Relaxed structures: Ti3Ta2Ge3

One point defect at a time was put into Ti3Ta2Ge3: Ti-on-Ge antisite; Ta vacancy; C interstitial. The perfect cell has 32 atoms. Its lattice was held, and the atoms relaxed.

A neutral Ti-on-Ge antisite in Ti3Ta2Ge3 (P63/mcm), 32-atom cell, relaxed in r2SCAN:
{"group": "Amm2", "cell": {"a": 10.61, "b": 13.196, "c": 7.619}, "sites": [["Ge", "2a", 0, 0, 0.6206], ["Ge", "4c", 0.2652, 0, 0.3922], ["Ge", "4d", 0, 0.1914, 0.1916], ["Ge", "4e", 0.5, 0.1902, 0.1906], ["Ge", "8f", 0.2471, 0.1905, 0.8095], ["Ta", "8f", 0.1245, 0.166, 0.4998], ["Ta", "8f", 0.3746, 0.172, 0.4999], ["Ti", "2a", 0, 0, 0.2626], ["Ti", "2b", 0.5, 0, 0.2388], ["Ti", "2b", 0.5, 0, 0.5937], ["Ti", "4c", 0.2534, 0, 0.7449], ["Ti", "4d", 0, 0.1302, 0.8726], ["Ti", "4e", 0.5, 0.1216, 0.8669], ["Ti", "8f", 0.2451, 0.1286, 0.1326]]}

A neutral Ti-on-Ge antisite in Ti3Ta2Ge3 (P63/mcm), 32-atom cell, relaxed in PBEsol:
{"group": "Amm2", "cell": {"a": 10.552, "b": 13.115, "c": 7.572}, "sites": [["Ge", "2a", 0, 0, 0.6198], ["Ge", "4c", 0.2643, 0, 0.3918], ["Ge", "4d", 0, 0.1917, 0.1916], ["Ge", "4e", 0.5, 0.1905, 0.1913], ["Ge", "8f", 0.2472, 0.1908, 0.8093], ["Ta", "8f", 0.1247, 0.1658, 0.4996], ["Ta", "8f", 0.3747, 0.1717, 0.5006], ["Ti", "2a", 0, 0, 0.2617], ["Ti", "2b", 0.5, 0, 0.2382], ["Ti", "2b", 0.5, 0, 0.5934], ["Ti", "4c", 0.2529, 0, 0.745], ["Ti", "4d", 0, 0.1298, 0.8726], ["Ti", "4e", 0.5, 0.1216, 0.8677], ["Ti", "8f", 0.2453, 0.1284, 0.1322]]}

A neutral Ta vacancy in Ti3Ta2Ge3 (P63/mcm), 32-atom cell, relaxed in r2SCAN:
{"group": "P312", "cell": {"a": 7.619, "c": 10.61}, "sites": [["Ge", "6l", 0.0021, 0.3835, 0.3751], ["Ge", "6l", 0.0063, 0.389, 0.8795], ["Ta", "1d", "1/3", "2/3", 0.5], ["Ta", "1e", "2/3", "1/3", 0], ["Ta", "1f", "2/3", "1/3", 0.5], ["Ta", "2h", "1/3", "2/3", 0.2417], ["Ta", "2i", "2/3", "1/3", 0.2503], ["Ti", "6l", 0.2579, 0.0025, 0.1295], ["Ti", "6l", 0.2604, 0.0015, 0.6248]]}

A neutral Ta vacancy in Ti3Ta2Ge3 (P63/mcm), 32-atom cell, relaxed in PBEsol:
{"group": "P312", "cell": {"a": 7.572, "c": 10.552}, "sites": [["Ge", "6l", 0.0021, 0.3841, 0.375], ["Ge", "6l", 0.0077, 0.3912, 0.8811], ["Ta", "1d", "1/3", "2/3", 0.5], ["Ta", "1e", "2/3", "1/3", 0], ["Ta", "1f", "2/3", "1/3", 0.5], ["Ta", "2h", "1/3", "2/3", 0.2419], ["Ta", "2i", "2/3", "1/3", 0.2498], ["Ti", "6l", 0.2563, 0.0037, 0.1299], ["Ti", "6l", 0.2599, 0.0015, 0.6253]]}

A neutral C interstitial in Ti3Ta2Ge3 (P63/mcm), 32-atom cell, relaxed in r2SCAN:
{"group": "P-31m", "cell": {"a": 7.619, "c": 10.61}, "sites": [["C", "1a", 0, 0, 0], ["Ge", "6k", 0, 0.3796, 0.626], ["Ge", "6k", 0, 0.3947, 0.1278], ["Ta", "2c", "1/3", "2/3", 0], ["Ta", "2d", "1/3", "2/3", 0.5], ["Ta", "4h", "1/3", "2/3", 0.2518], ["Ti", "6k", 0, 0.2371, 0.8826], ["Ti", "6k", 0, 0.2621, 0.3735]]}

A neutral C interstitial in Ti3Ta2Ge3 (P63/mcm), 32-atom cell, relaxed in PBEsol:
{"group": "P-31m", "cell": {"a": 7.572, "c": 10.552}, "sites": [["C", "1a", 0, 0, 0], ["Ge", "6k", 0, 0.3803, 0.6262], ["Ge", "6k", 0, 0.3943, 0.1275], ["Ta", "2c", "1/3", "2/3", 0], ["Ta", "2d", "1/3", "2/3", 0.5], ["Ta", "4h", "1/3", "2/3", 0.2516], ["Ti", "6k", 0, 0.2368, 0.8826], ["Ti", "6k", 0, 0.2614, 0.3744]]}
